Relaxed point defects in La2CdPdO6 (P21/c)

Each is one defect in a periodic cell, named by the atoms that it adds and removes. Nearby atoms may have rearranged, and its site needn't be the most stable one. Unless it was free, the lattice is the bulk crystal's, which may come from another functional.

Cd in place of one O atom (Cd9La16O47Pd8, charge +3, atomic moments summing to 0.8 μB), loosely relaxed in r2SCAN:
80
Lattice="-11.2914 0 -0.0179 -5.6328 5.9394 8.0776 5.6328 5.9394 -8.0776" pbc="T T T"
Cd -6.183 5.099 -6.583
La -2.852 5.609 -5.955
La 2.243 5.598 -5.901
O -0.554 6.22 -5.907
O -4.777 4.242 -4.595
O 0.867 4.231 -4.454
O -4.036 7.029 -4.392
O 1.507 7.143 -4.337
Pd -5.737 5.998 -4.097
Cd -8.503 2.992 -3.991
Pd -0.09 5.981 -3.963
O -7.489 5.011 -3.84
O -6.683 7.708 -3.698
O -1.748 4.888 -3.595
O -1.086 7.607 -3.422
O 0.598 5.726 -2.114
O -5.166 5.763 -2.097
La -8.377 6.345 -2.053
La -5.688 3.345 -2.033
La -0.212 3.446 -2.04
La -2.829 6.377 -1.975
La -5.714 9.209 -2.011
O -3.403 2.67 -1.915
O -9.078 8.649 -1.867
La -0.096 9.231 -1.893
O -9.264 2.537 -1.842
O -3.369 8.776 -1.84
Cd 0.398 0.551 -0.664
O -7.494 4.586 -0.625
O -6.859 1.87 -0.498
O -1.872 4.695 -0.482
O -7.466 10.589 -0.503
O -6.856 7.844 -0.393
O -1.708 10.699 -0.352
O -1.123 1.956 -0.21
O -1.162 7.847 -0.249
Cd -5.694 0.018 -0.016
Pd -8.503 2.95 -0.01
Pd -2.845 2.98 -0.001
Cd -5.727 5.926 0.039
Cd -0.005 5.929 -0.027
Pd -8.489 8.936 0.025
Pd -2.777 8.992 0.079
O -4.515 4.058 0.256
O -10.095 4.087 0.449
O -3.844 7.296 0.443
O -10.178 10.058 0.404
O -3.863 1.307 0.507
O -9.471 7.22 0.509
O -4.462 10.056 0.487
O -9.519 1.356 0.744
La -5.54 2.68 1.948
O -7.805 3.247 1.857
O -2.29 3.234 1.898
La -2.905 5.611 1.931
O -7.879 9.193 1.928
O -2.078 9.326 1.947
La -8.56 5.53 1.99
La -5.58 8.517 1.988
La -11.256 2.773 2.059
O -11.817 5.98 2.133
O -6.336 6.237 2.146
La -11.077 8.256 2.093
O -4.565 4.353 3.291
O -3.992 7.095 3.476
O -10.192 4.232 3.587
O -9.572 6.971 3.654
Cd -8.403 2.971 4.028
Pd -11.22 5.873 4.043
Pd -5.579 5.924 3.983
Cd -8.427 8.869 4.043
Cd -2.905 3.05 4.073
O -12.811 4.737 4.424
O -12.237 7.616 4.45
O -7.148 4.785 4.561
O -6.607 7.529 4.711
O -4.711 5.464 5.7
O -10.695 5.663 5.95
La -13.755 6.269 5.924
La -8.393 6.232 6.067

Cd in place of one O atom (Cd9La16O47Pd8, charge +1, atomic moments summing to 0.9 μB), loosely relaxed in r2SCAN:
80
Lattice="-11.2914 0 -0.0179 -5.6328 5.9394 8.0776 5.6328 5.9394 -8.0776" pbc="T T T"
Cd -6.166 5.2 -6.574
La -2.902 5.594 -5.982
La 2.263 5.58 -5.897
O -0.589 6.212 -5.899
O -4.719 4.22 -4.564
O 0.863 4.22 -4.478
O -4.06 7.057 -4.465
O 1.506 7.138 -4.357
Pd -5.733 5.968 -4.137
Cd -8.497 2.98 -4.019
Pd -0.092 5.976 -3.96
Cd -2.786 8.897 -4.039
O -7.442 4.94 -3.729
O -6.697 7.695 -3.683
O -1.741 4.885 -3.557
O -1.071 7.617 -3.426
O 0.625 5.722 -2.118
La -5.693 3.423 -2.045
La -0.203 3.451 -2.021
O -5.127 5.75 -2.025
La -8.347 6.351 -2.048
La -5.717 9.206 -2.022
O -9.244 2.561 -1.865
O -3.416 2.679 -1.91
La -2.892 6.368 -1.941
O -9.09 8.65 -1.859
O -3.402 8.761 -1.863
La -0.104 9.246 -1.879
O -7.519 4.603 -0.587
O -6.848 1.89 -0.486
O -1.89 4.702 -0.467
O -7.452 10.586 -0.504
O -6.854 7.827 -0.407
O -1.516 10.871 -0.42
O -1.101 2.022 -0.254
O -1.137 7.851 -0.258
Cd -5.693 0.025 -0.016
Pd -8.515 2.948 -0.017
Pd -2.846 2.971 0.005
Cd -0.012 5.942 -0.035
Pd -8.479 8.936 0.032
Cd -5.735 5.891 0.082
Pd -2.764 9.015 0.067
O -4.537 3.992 0.31
O -10.129 4.068 0.43
O -3.839 1.279 0.5
O -9.477 7.228 0.514
O -3.922 7.165 0.498
O -10.135 10.084 0.451
O -4.461 10.087 0.488
O -9.526 1.328 0.647
O -7.843 3.234 1.862
O -2.271 3.196 1.905
La -2.899 5.587 1.931
La -5.548 8.487 1.944
O -7.843 9.189 1.928
O -2.038 9.39 1.947
La -11.241 2.694 2.05
La -5.573 2.654 1.958
La -8.61 5.529 1.984
O -11.82 6.029 2.123
La -11.089 8.311 2.074
O -6.408 6.246 2.191
O -4.588 4.342 3.276
O -4 7.091 3.471
O -10.215 4.232 3.559
O -9.578 6.986 3.644
Pd -11.233 5.89 4.027
Pd -5.584 5.913 3.986
Cd -8.405 8.864 4.047
Cd -2.91 3.052 4.081
O -12.837 4.763 4.406
O -12.237 7.629 4.458
O -7.156 4.774 4.567
O -6.597 7.507 4.759
O -4.645 5.446 5.665
O -10.712 5.649 5.94
La -13.743 6.297 5.944
La -8.404 6.246 6.092
Cd -5.296 6.446 7.356

Cd in place of one La atom (Cd9La15O48Pd8, charge -1), relaxed in r2SCAN:
80
Lattice="-11.2914 0 -0.0179 -5.6328 5.9394 8.0776 5.6328 5.9394 -8.0776" pbc="T T T"
La -2.981 5.58 -6.093
La 2.72 5.61 -6.068
O -6.241 6.175 -5.969
O -0.721 6.229 -5.944
O 0.997 4.298 -4.622
O 1.519 7.1 -4.628
O -4.698 4.222 -4.509
O -3.96 7.003 -4.476
Cd -2.816 2.975 -4.055
Pd -5.644 5.969 -4.057
Pd -0.024 5.951 -4.061
Cd 2.795 3.042 -4.027
Cd -8.473 8.792 -3.987
Cd -2.816 8.896 -4.039
O -6.495 7.751 -3.709
O -7.335 4.958 -3.61
O -1.615 4.812 -3.547
O -1.026 7.612 -3.489
O -5.005 5.734 -2.164
O 0.647 5.668 -2.192
Cd -8.465 6.154 -2.057
La -0.118 3.346 -1.989
La -5.765 3.397 -2.048
La -2.71 6.303 -1.995
La -5.767 9.239 -2.007
La -0.036 9.227 -1.989
O -9.109 2.706 -1.927
O -3.459 2.739 -1.916
O -9.033 8.388 -1.851
O -3.456 8.656 -1.889
O -7.506 10.576 -0.574
O -6.826 1.909 -0.468
O -7.515 4.697 -0.543
O -1.798 4.662 -0.455
O -1.812 10.596 -0.516
O -1.208 1.858 -0.433
O -1.175 7.81 -0.416
O -6.7 7.934 -0.24
Cd -11.199 5.977 -0.059
Pd -8.485 2.986 -0.038
Pd -2.84 2.967 -0.015
Cd -5.706 5.966 -0.05
Pd -8.452 8.873 0.017
Pd -2.819 8.915 0.001
Cd -5.699 11.865 0.004
O -3.853 1.268 0.431
O -10.143 4.043 0.383
O -4.478 4.085 0.386
O -10.147 9.938 0.352
O -4.444 10.031 0.421
O -9.477 1.286 0.467
O -3.817 7.215 0.499
O -9.476 7.263 0.656
O -7.86 3.23 1.866
O -2.246 3.165 1.9
O -7.83 9.237 1.901
O -2.201 9.183 1.901
La -11.213 2.614 2.012
La -5.544 2.627 1.975
La -2.909 5.534 2.03
La -8.553 5.564 2.03
La -11.207 8.53 2.017
La -5.525 8.526 1.991
O -11.885 6.169 2.111
O -6.246 6.157 2.153
O -10.252 4.264 3.52
O -4.606 4.226 3.557
O -3.962 7.022 3.632
O -9.61 7.003 3.675
Pd -11.283 5.928 4.019
Pd -5.613 5.916 4.047
O -12.952 4.83 4.381
O -7.257 4.825 4.474
O -12.282 7.65 4.493
O -6.627 7.607 4.55
O -4.958 5.635 5.931
O -10.706 5.658 5.928
La -13.968 6.331 5.98
La -8.393 6.296 6.032
Cd -5.626 5.937 8.046

Cd in place of one Pd atom (Cd9La16O48Pd7, charge -2), loosely relaxed in r2SCAN:
80
Lattice="-11.2914 0 -0.0179 -5.6328 5.9394 8.0776 5.6328 5.9394 -8.0776" pbc="T T T"
Cd -0.02 5.942 -8.075
O -6.382 6.279 -6.138
La -2.959 5.549 -6.037
La 2.741 5.568 -6.039
O -0.644 6.179 -5.939
O -4.563 4.062 -4.61
O -3.837 7.108 -4.558
O 0.908 4.204 -4.522
O 1.634 7.026 -4.472
Cd -5.654 5.941 -4.052
Pd -0.011 5.94 -4.044
O -7.487 4.786 -3.574
O -1.657 4.855 -3.615
O -0.932 7.673 -3.562
O -6.75 7.812 -3.488
O 0.624 5.701 -2.149
La -8.349 6.332 -2.071
La -5.758 3.375 -2.049
La -0.11 3.356 -2.033
O -4.923 5.597 -1.97
La -2.752 6.309 -2.039
La -5.767 9.278 -2.038
La -0.124 9.278 -1.99
O -9.141 2.669 -1.885
O -3.474 2.714 -1.89
O -9.16 8.669 -1.88
O -3.459 8.652 -1.896
O -1.827 10.579 -0.556
O -1.208 1.894 -0.532
O -7.498 4.675 -0.508
O -1.827 4.667 -0.5
O -7.462 10.589 -0.532
O -6.812 1.896 -0.445
O -6.821 7.814 -0.424
O -1.2 7.793 -0.437
Pd -8.468 2.97 -0.017
Pd -2.823 2.97 -0.003
Cd -5.648 5.911 0.04
Cd 0.006 5.937 -0.01
Pd -8.47 8.908 -0.013
Pd -2.824 8.909 -0.006
O -10.124 4.044 0.414
O -10.116 10.005 0.401
O -4.45 10.023 0.424
O -9.437 1.261 0.468
O -3.819 1.272 0.493
O -4.439 4.046 0.524
O -9.477 7.229 0.507
O -3.82 7.236 0.54
O -2.173 3.224 1.884
O -7.797 3.273 1.853
O -7.782 9.15 1.855
O -2.193 9.163 1.884
La -11.178 2.562 2.015
La -5.536 2.583 2.024
La -8.58 5.563 2.003
La -2.898 5.561 2.024
La -11.177 8.538 2.009
La -5.525 8.538 1.978
O -11.882 6.176 2.12
O -6.286 6.195 2.15
O -10.293 4.244 3.545
O -4.643 4.259 3.531
O -9.594 6.956 3.644
O -4 7.028 3.606
Cd -8.429 2.987 4.023
Pd -11.285 5.939 4.025
Pd -5.64 5.94 4.033
Cd -8.427 8.87 4.016
Cd -2.854 8.89 4.043
Cd -2.853 3.009 4.053
O -12.978 4.924 4.408
O -7.281 4.85 4.46
O -12.28 7.636 4.504
O -6.639 7.619 4.539
O -10.691 5.703 5.93
O -4.996 5.682 5.917
La -8.382 6.317 6.045
La -13.992 6.317 6.051
Cd -5.635 5.965 8.026

Cd in place of one Pd atom (Cd9La16O48Pd7, charge -1, atomic moments summing to 0.9 μB), relaxed in r2SCAN:
80
Lattice="-11.2914 0 -0.0179 -5.6328 5.9394 8.0776 5.6328 5.9394 -8.0776" pbc="T T T"
Cd -0.021 5.938 -8.077
La -2.939 5.535 -6.067
La 2.721 5.582 -6.068
O -6.373 6.284 -6.12
O -0.642 6.176 -5.938
O -4.549 4.1 -4.62
O 0.949 4.229 -4.521
O 1.63 7.032 -4.475
O -3.899 7.1 -4.519
Cd -5.655 5.94 -4.054
Pd -0.009 5.941 -4.044
O -7.419 4.787 -3.602
O -1.65 4.851 -3.615
O -0.968 7.651 -3.564
O -6.763 7.775 -3.481
O 0.624 5.705 -2.151
La -5.736 3.341 -2.02
La -0.11 3.355 -2.033
O -4.935 5.595 -1.989
La -8.368 6.346 -2.04
La -2.737 6.297 -2.017
La -5.761 9.279 -2.03
La -0.128 9.278 -1.998
O -9.114 2.694 -1.899
O -3.458 2.719 -1.897
O -3.46 8.646 -1.896
O -9.154 8.666 -1.88
O -1.205 1.891 -0.518
O -7.491 4.669 -0.511
O -1.816 4.66 -0.493
O -7.467 10.592 -0.529
O -1.829 10.582 -0.55
O -6.818 1.889 -0.433
O -6.823 7.812 -0.424
O -1.197 7.799 -0.433
Pd -8.47 2.97 -0.016
Pd -2.823 2.97 -0.005
Cd -5.646 5.914 0.035
Cd 0.007 5.942 -0.01
Pd -8.469 8.909 -0.013
Pd -2.825 8.909 -0.006
O -10.121 4.051 0.401
O -10.115 10.007 0.401
O -4.455 10.016 0.424
O -9.446 1.269 0.476
O -3.831 1.281 0.483
O -4.441 4.049 0.508
O -9.472 7.227 0.503
O -3.819 7.234 0.537
O -7.826 3.246 1.867
O -2.19 3.221 1.887
O -7.784 9.153 1.854
O -2.191 9.171 1.885
La -11.201 2.597 1.988
La -5.538 2.586 2.021
La -8.576 5.564 2.006
La -2.9 5.563 2.03
La -11.181 8.538 2.001
La -5.518 8.53 1.998
O -11.879 6.175 2.12
O -6.282 6.191 2.148
O -10.299 4.235 3.548
O -4.644 4.255 3.533
O -9.597 6.963 3.643
O -4 7.034 3.611
Cd -8.438 2.987 4.031
Pd -11.286 5.939 4.024
Pd -5.64 5.938 4.034
Cd -8.425 8.872 4.012
Cd -2.844 8.89 4.035
Cd -2.855 3.008 4.056
O -12.975 4.917 4.407
O -7.28 4.843 4.457
O -12.274 7.644 4.5
O -6.638 7.621 4.537
O -10.694 5.703 5.93
O -5 5.683 5.92
La -13.997 6.315 6.046
La -8.382 6.315 6.038
Cd -5.637 5.963 8.031

Pd in place of one O atom (Cd8La16O47Pd9, charge +2), loosely relaxed in r2SCAN:
80
Lattice="-11.2914 0 -0.0179 -5.6328 5.9394 8.0776 5.6328 5.9394 -8.0776" pbc="T T T"
La 2.627 5.565 -6.225
La -2.85 5.565 -6.049
O -0.572 6.221 -6.006
O -6.288 5.781 -5.882
O 1.074 4.304 -4.69
O 1.662 7.035 -4.581
O -4.575 4.116 -4.404
O -3.987 6.907 -4.395
Pd 0.044 5.935 -4.119
Cd -8.523 3.005 -3.974
Pd -5.592 5.757 -3.969
Cd -8.547 8.891 -3.929
O -1.587 4.845 -3.623
O -6.621 7.521 -3.581
O -1.011 7.579 -3.571
O -7.111 4.583 -3.431
O 0.765 5.547 -2.291
La -0.219 9.354 -2.175
O -4.968 5.59 -2.1
La -8.214 6.21 -2.137
La -5.501 3.165 -2.003
La -0.181 3.283 -2.032
La -2.695 6.286 -2.023
O -3.462 8.65 -2.018
La -5.787 9.257 -1.988
O -3.105 2.846 -1.919
O -9.247 2.72 -1.826
O -9.281 8.48 -1.796
O -1.25 7.885 -0.56
O -7.479 10.567 -0.637
Cd -10.911 6.558 -0.504
O -6.872 7.763 -0.497
O -1.863 10.626 -0.531
O -6.797 1.972 -0.404
O -1.092 1.808 -0.256
O -1.424 4.632 -0.271
O -7.777 4.854 -0.28
Pd -2.877 8.921 -0.095
Pd -2.691 2.963 0.049
Cd -5.689 5.88 -0.046
Pd -8.463 8.918 0.013
Cd -11.232 11.783 -0.039
Pd -8.67 3.046 0.093
O -3.841 1.329 0.29
O -4.528 10.013 0.268
O -4.359 4.09 0.382
O -3.823 7.193 0.384
O -9.526 1.276 0.614
O -10.019 10.041 0.576
O -9.486 7.411 0.803
Pd -11.188 4.596 1.176
O -2.368 9.129 1.847
O -7.651 9.217 1.819
La -5.563 2.619 1.923
O -7.874 3.29 1.916
La -5.393 8.527 1.946
O -2.251 3.096 1.997
La -2.994 5.522 2.04
La -8.368 5.717 2.096
O -6.065 6.186 2.116
O -12.008 6.288 2.11
La -11.312 8.683 2.079
La -11.327 2.123 2.197
O -10.296 4.378 3.077
O -4.657 4.217 3.551
O -3.93 7.011 3.669
O -9.662 7.082 3.712
Cd -8.524 2.952 3.946
Cd -8.338 8.882 3.909
Pd -5.589 5.936 4.034
Pd -11.318 5.958 3.978
O -12.939 4.806 4.413
O -7.293 4.876 4.396
O -6.611 7.589 4.501
O -12.312 7.592 4.57
O -10.643 5.645 5.837
O -4.996 5.679 5.928
La -8.36 6.337 6.018
La -14.004 6.366 6.03
Cd -11.357 5.969 7.976

Pd in place of one O atom (Cd8La16O47Pd9, charge +4), loosely relaxed in r2SCAN:
80
Lattice="-11.2914 0 -0.0179 -5.6328 5.9394 8.0776 5.6328 5.9394 -8.0776" pbc="T T T"
La 2.537 5.631 -6.064
La -2.873 5.515 -6.003
O -0.614 6.32 -5.972
O -6.49 6.326 -5.791
O -4.125 7.067 -4.661
O -4.721 4.259 -4.61
O 0.931 4.304 -4.525
O 1.595 7.103 -4.466
Cd -8.432 3.024 -4.082
Pd -0.043 6.072 -4.087
Cd -2.833 8.876 -4.078
Pd -5.687 5.942 -4.021
Cd -8.498 8.871 -3.984
O -1.779 5.009 -3.783
O -1.008 7.727 -3.568
O -6.643 7.639 -3.457
O -7.276 4.807 -3.436
La -0.341 3.656 -2.405
O -4.943 5.66 -2.185
O 0.591 5.829 -2.166
La -5.638 3.304 -2.067
O -3.309 2.721 -1.951
La -8.365 6.356 -1.979
La -2.712 6.375 -1.958
La -0.094 9.297 -2.031
O -9.063 2.509 -1.874
O -3.428 8.656 -1.917
La -5.701 9.266 -1.921
O -9.088 8.693 -1.839
Pd -10.616 1.732 -0.814
O -1.758 4.625 -0.575
O -1.855 10.529 -0.626
O -7.494 10.623 -0.472
O -1.273 1.551 -0.37
O -6.76 1.968 -0.413
O -6.788 7.795 -0.354
O -1.14 7.829 -0.392
O -7.441 4.709 -0.349
Pd -8.413 2.997 -0.057
Cd -5.566 5.953 -0.079
Cd -5.667 0.039 -0.022
Pd -2.78 2.951 -0.029
Cd -11.232 5.863 -0.015
Pd -8.433 8.888 0.037
Pd -2.807 8.909 -0.014
O -10.365 3.528 0.158
O -4.381 4.075 0.327
O -4.48 10.005 0.383
Cd -11.539 11.429 0.437
O -3.885 1.343 0.475
O -9.408 7.141 0.505
O -3.786 7.214 0.489
O -10.036 9.955 0.543
O -7.897 3.23 1.855
O -2.347 3.214 1.907
O -7.768 9.135 1.913
O -2.162 9.264 1.859
La -5.524 2.733 1.989
La -2.931 5.562 2.02
La -11.203 8.403 2.006
La -5.48 8.499 1.978
La -8.347 5.644 2.099
O -11.859 6.028 2.083
O -5.992 6.056 2.164
La -11.395 2.751 2.277
O -10.128 4.313 3.498
O -9.61 7.017 3.616
O -4.563 4.298 3.737
O -3.865 7.033 3.705
Pd -11.218 5.902 3.986
Cd -8.552 8.907 3.969
Pd -5.554 6.008 4.11
O -12.78 4.683 4.333
O -7.214 4.897 4.411
O -6.603 7.705 4.395
O -12.265 7.594 4.451
La -13.823 6.151 5.809
O -10.715 5.711 5.916
La -8.388 6.268 5.983
O -5.039 5.94 6.153

Pd in place of one O atom (Cd8La16O47Pd9, charge -2), relaxed in r2SCAN:
80
Lattice="-11.2914 0 -0.0179 -5.6328 5.9394 8.0776 5.6328 5.9394 -8.0776" pbc="T T T"
Cd -0.106 5.94 -8.002
Pd -6.21 5.533 -6.608
La -3.024 5.515 -5.966
La 2.486 5.475 -5.983
O -0.739 6.265 -5.87
O -4.644 4.175 -4.455
O 0.835 4.223 -4.537
O 1.57 7.06 -4.464
O -4.026 7.046 -4.411
Pd -5.691 5.924 -4.133
Pd -0.071 5.978 -3.991
Cd 2.679 2.987 -3.887
O -7.415 4.876 -3.792
O -6.697 7.683 -3.733
O -1.741 4.916 -3.527
O -0.984 7.652 -3.4
O 0.721 5.685 -2.162
La -5.603 3.396 -2.069
La -8.248 6.354 -2.111
La -5.714 9.231 -2.065
La -0.273 3.514 -2.031
O -3.287 2.692 -1.932
O -5.143 5.688 -1.947
La -2.972 6.393 -1.883
O -9.14 8.598 -1.867
O -3.407 8.805 -1.938
O -9.323 2.511 -1.804
La -0.155 9.331 -1.783
Cd 0.393 0.623 -0.731
O -7.55 4.581 -0.693
O -7.434 10.546 -0.594
O -6.854 1.88 -0.502
O -6.797 7.779 -0.486
O -1.337 11.095 -0.503
O -1.896 4.756 -0.419
O -1.159 7.834 -0.251
O -0.999 2.202 -0.197
Cd 0.051 5.999 -0.075
Pd -8.498 2.966 -0.001
Pd -2.82 2.977 0.007
Pd -8.448 8.907 0.009
Pd -2.831 8.98 0.025
O -4.608 3.826 0.228
Cd -5.858 5.732 0.19
O -3.764 1.215 0.425
O -4.495 10.099 0.398
O -10.1 4.098 0.493
O -4.032 6.845 0.53
O -10.071 10.023 0.48
O -9.477 7.273 0.57
O -9.444 1.361 0.709
O -7.747 3.344 1.834
La -5.411 8.427 1.845
O -2.315 3.217 1.927
O -7.715 9.21 1.879
La -5.508 2.588 1.968
La -8.724 5.584 2.04
La -2.822 5.624 1.961
La -11.306 8.549 2.048
O -2.371 9.062 2.001
La -11.273 2.618 2.058
O -11.736 6.129 2.106
O -6.535 6.311 2.281
O -4.624 4.362 3.224
O -4.042 7.073 3.492
O -10.239 4.231 3.598
O -9.61 7.035 3.716
Cd -8.353 2.938 3.978
Pd -11.251 5.926 4.029
Pd -5.606 5.911 4.016
Cd -8.305 8.81 3.973
Cd -2.976 3.057 4.093
O -12.868 4.777 4.357
O -12.286 7.651 4.44
O -7.178 4.772 4.613
O -6.583 7.476 4.858
O -4.583 5.44 5.66
O -10.803 5.708 5.967
La -13.708 6.288 5.958
La -8.434 6.216 6.141

Pd in place of one O atom (Cd8La16O47Pd9, charge +3, atomic moments summing to 0.9 μB), loosely relaxed in r2SCAN:
80
Lattice="-11.2914 0 -0.0179 -5.6328 5.9394 8.0776 5.6328 5.9394 -8.0776" pbc="T T T"
La 2.525 5.635 -6.06
La -2.869 5.525 -6.007
O -0.606 6.299 -5.963
O -6.504 6.326 -5.782
O -4.121 7.065 -4.665
O -4.716 4.271 -4.633
O 0.941 4.304 -4.521
O 1.584 7.115 -4.471
Cd -8.425 3.022 -4.076
Pd -0.043 6.067 -4.077
Cd -2.839 8.879 -4.071
Pd -5.681 5.943 -4.021
Cd -8.487 8.868 -3.99
O -1.771 4.998 -3.776
O -1.014 7.713 -3.55
O -7.271 4.811 -3.438
O -6.634 7.639 -3.448
La -0.306 3.653 -2.397
O -4.914 5.664 -2.2
O 0.603 5.832 -2.156
La -5.684 3.331 -2.023
La -2.694 6.367 -1.957
La -0.086 9.295 -2.032
O -9.05 2.489 -1.88
O -3.35 2.706 -1.945
La -8.346 6.358 -1.95
O -3.431 8.649 -1.914
La -5.701 9.273 -1.931
O -9.075 8.719 -1.842
Pd -10.662 1.696 -0.848
O -1.756 4.611 -0.587
O -1.848 10.52 -0.642
O -7.504 10.646 -0.456
O -1.32 1.514 -0.356
O -6.715 1.972 -0.376
O -7.433 4.83 -0.363
O -1.137 7.825 -0.39
O -6.768 7.854 -0.338
Cd -5.558 5.978 -0.089
Cd -5.662 0.04 -0.031
Pd -8.428 2.926 -0.022
Pd -2.794 2.943 -0.032
Cd -11.23 5.845 -0.01
Pd -8.433 8.908 0.039
Pd -2.801 8.91 -0.013
O -10.392 3.479 0.148
O -4.379 4.091 0.33
O -4.47 10.013 0.388
Cd -11.555 11.425 0.449
O -3.892 1.343 0.489
O -9.413 7.154 0.497
O -3.78 7.221 0.501
O -10.05 9.956 0.536
O -7.879 3.221 1.889
O -2.336 3.212 1.903
O -7.781 9.15 1.923
O -2.148 9.273 1.858
La -5.54 2.726 1.97
La -2.945 5.552 2.022
La -11.191 8.399 2.005
La -5.49 8.507 1.975
La -8.33 5.614 2.053
O -11.873 6.035 2.08
La -11.383 2.733 2.244
O -5.991 6.071 2.161
O -10.144 4.305 3.483
O -9.6 7.006 3.589
O -4.563 4.295 3.724
O -3.87 7.038 3.695
Pd -11.217 5.902 3.979
Cd -8.565 8.914 3.988
Pd -5.557 6.006 4.103
O -12.791 4.7 4.34
O -7.21 4.891 4.406
O -6.603 7.711 4.394
O -12.253 7.598 4.459
La -13.839 6.169 5.822
O -10.699 5.695 5.904
La -8.378 6.269 5.972
O -5.051 5.903 6.13

Pd in place of one O atom (Cd8La16O47Pd9, charge +1, atomic moments summing to 1 μB), loosely relaxed in r2SCAN:
80
Lattice="-11.2914 0 -0.0179 -5.6328 5.9394 8.0776 5.6328 5.9394 -8.0776" pbc="T T T"
La 2.642 5.567 -6.202
La -2.864 5.58 -6.056
O -0.582 6.209 -5.992
O -6.278 5.806 -5.894
O 1.068 4.3 -4.682
O 1.655 7.034 -4.569
O -4.565 4.138 -4.409
O -3.988 6.917 -4.397
Pd 0.038 5.932 -4.11
Cd -8.526 2.995 -3.98
Pd -5.598 5.776 -3.979
Cd 2.735 8.899 -3.92
O -1.591 4.84 -3.613
O -6.635 7.532 -3.594
O -1.017 7.576 -3.562
O -7.134 4.611 -3.468
O 0.764 5.558 -2.28
La -0.215 9.357 -2.184
O -4.991 5.622 -2.099
La -8.212 6.213 -2.125
La -5.544 3.179 -1.984
La -0.183 3.298 -2.016
La -2.706 6.278 -2.019
O -3.46 8.643 -2
La -5.78 9.254 -2.012
O -3.153 2.826 -1.925
O -9.246 2.738 -1.84
O -9.278 8.48 -1.796
O -1.249 7.888 -0.569
O -7.476 10.561 -0.643
Cd -10.912 6.572 -0.493
O -6.863 7.774 -0.499
O -1.857 10.618 -0.534
O -6.707 1.893 -0.442
O -1.103 1.812 -0.274
O -1.525 4.638 -0.309
O -7.742 4.856 -0.296
Pd -2.872 8.916 -0.084
Cd -11.232 11.788 -0.052
Pd -2.716 2.954 0.037
Cd -5.683 5.89 -0.023
Pd -8.458 8.922 0.014
Pd -8.696 3.077 0.093
O -3.814 1.285 0.313
O -4.523 9.994 0.286
O -4.385 4.075 0.372
O -3.813 7.185 0.4
O -9.54 1.282 0.605
O -10.019 10.04 0.574
O -9.468 7.41 0.809
Pd -11.161 4.579 1.101
O -7.651 9.234 1.822
La -5.579 2.602 1.893
O -7.873 3.281 1.919
O -2.351 9.134 1.854
O -2.26 3.089 1.984
La -2.939 5.515 2.033
La -5.396 8.521 1.959
La -8.4 5.675 2.099
O -6.114 6.199 2.128
O -11.98 6.322 2.126
La -11.304 8.677 2.1
La -11.313 2.158 2.175
O -10.317 4.333 3.18
O -4.669 4.212 3.532
O -3.928 7.005 3.641
O -9.644 7.066 3.716
Cd -8.337 8.877 3.915
Cd -8.533 2.962 3.959
Pd -5.585 5.937 4.032
Pd -11.31 5.952 3.984
O -12.952 4.823 4.409
O -7.289 4.881 4.409
O -6.591 7.601 4.512
O -12.3 7.613 4.559
O -10.626 5.608 5.837
O -4.964 5.671 5.919
La -8.369 6.337 6.026
La -13.969 6.401 6.055
Cd -11.324 5.933 7.986

Pd in place of one O atom (Cd8La16O47Pd9, charge -1, atomic moments summing to 0.9 μB), loosely relaxed in r2SCAN:
80
Lattice="-11.2914 0 -0.0179 -5.6328 5.9394 8.0776 5.6328 5.9394 -8.0776" pbc="T T T"
Cd -0.093 5.938 -8.028
Pd -6.26 5.427 -6.563
La -3.003 5.529 -5.979
La 2.451 5.507 -5.977
O -0.703 6.24 -5.886
O -4.649 4.18 -4.451
O 0.857 4.225 -4.511
O -4.006 7.036 -4.427
O 1.557 7.081 -4.448
Pd -5.686 5.934 -4.148
Pd -0.072 5.974 -3.991
Cd 2.733 2.981 -3.925
O -7.415 4.904 -3.787
O -6.679 7.689 -3.744
O -1.719 4.889 -3.54
O -1.01 7.642 -3.425
O 0.695 5.702 -2.15
La -8.267 6.35 -2.104
La -5.714 9.208 -2.065
La -5.633 3.422 -2.048
La -0.22 3.479 -2.027
O -5.109 5.717 -1.959
O -3.337 2.686 -1.915
La -2.92 6.378 -1.949
O -9.122 8.619 -1.885
O -3.394 8.796 -1.914
O -9.263 2.56 -1.836
La -0.134 9.277 -1.834
Cd 0.329 0.502 -0.624
O -7.524 4.617 -0.639
O -7.438 10.556 -0.586
O -6.834 1.896 -0.488
O -6.813 7.794 -0.473
O -1.891 4.742 -0.435
O -1.55 10.858 -0.38
O -1.161 7.831 -0.274
O -1.042 2.12 -0.243
Cd 0.032 5.975 -0.055
Pd -8.487 2.976 -0.01
Pd -2.826 2.985 0.01
Pd -8.465 8.916 0
Pd -2.819 8.957 0.045
Cd -5.773 5.838 0.138
O -4.562 3.926 0.287
O -3.799 1.246 0.448
O -4.491 10.069 0.425
O -10.109 4.083 0.471
O -3.932 7.077 0.474
O -10.097 10.04 0.453
O -9.494 7.271 0.551
O -9.435 1.35 0.661
O -7.775 3.317 1.848
O -2.279 3.234 1.914
La -2.849 5.632 1.949
La -5.481 8.48 1.913
O -7.776 9.189 1.89
La -11.255 2.605 2.042
La -5.526 2.608 1.968
La -8.692 5.576 2.012
O -2.305 9.09 1.989
O -11.783 6.128 2.116
La -11.242 8.509 2.059
O -6.462 6.268 2.229
O -4.603 4.352 3.273
O -4.045 7.079 3.487
O -10.257 4.221 3.573
O -9.581 6.992 3.71
Cd -8.38 2.959 3.992
Pd -11.248 5.92 4.028
Pd -5.609 5.916 4.012
Cd -8.353 8.831 4.004
Cd -2.932 3.046 4.072
O -12.893 4.817 4.359
O -12.254 7.65 4.466
O -7.172 4.779 4.624
O -6.608 7.496 4.796
O -4.663 5.481 5.703
O -10.762 5.677 5.958
La -13.738 6.307 5.968
La -8.434 6.226 6.131
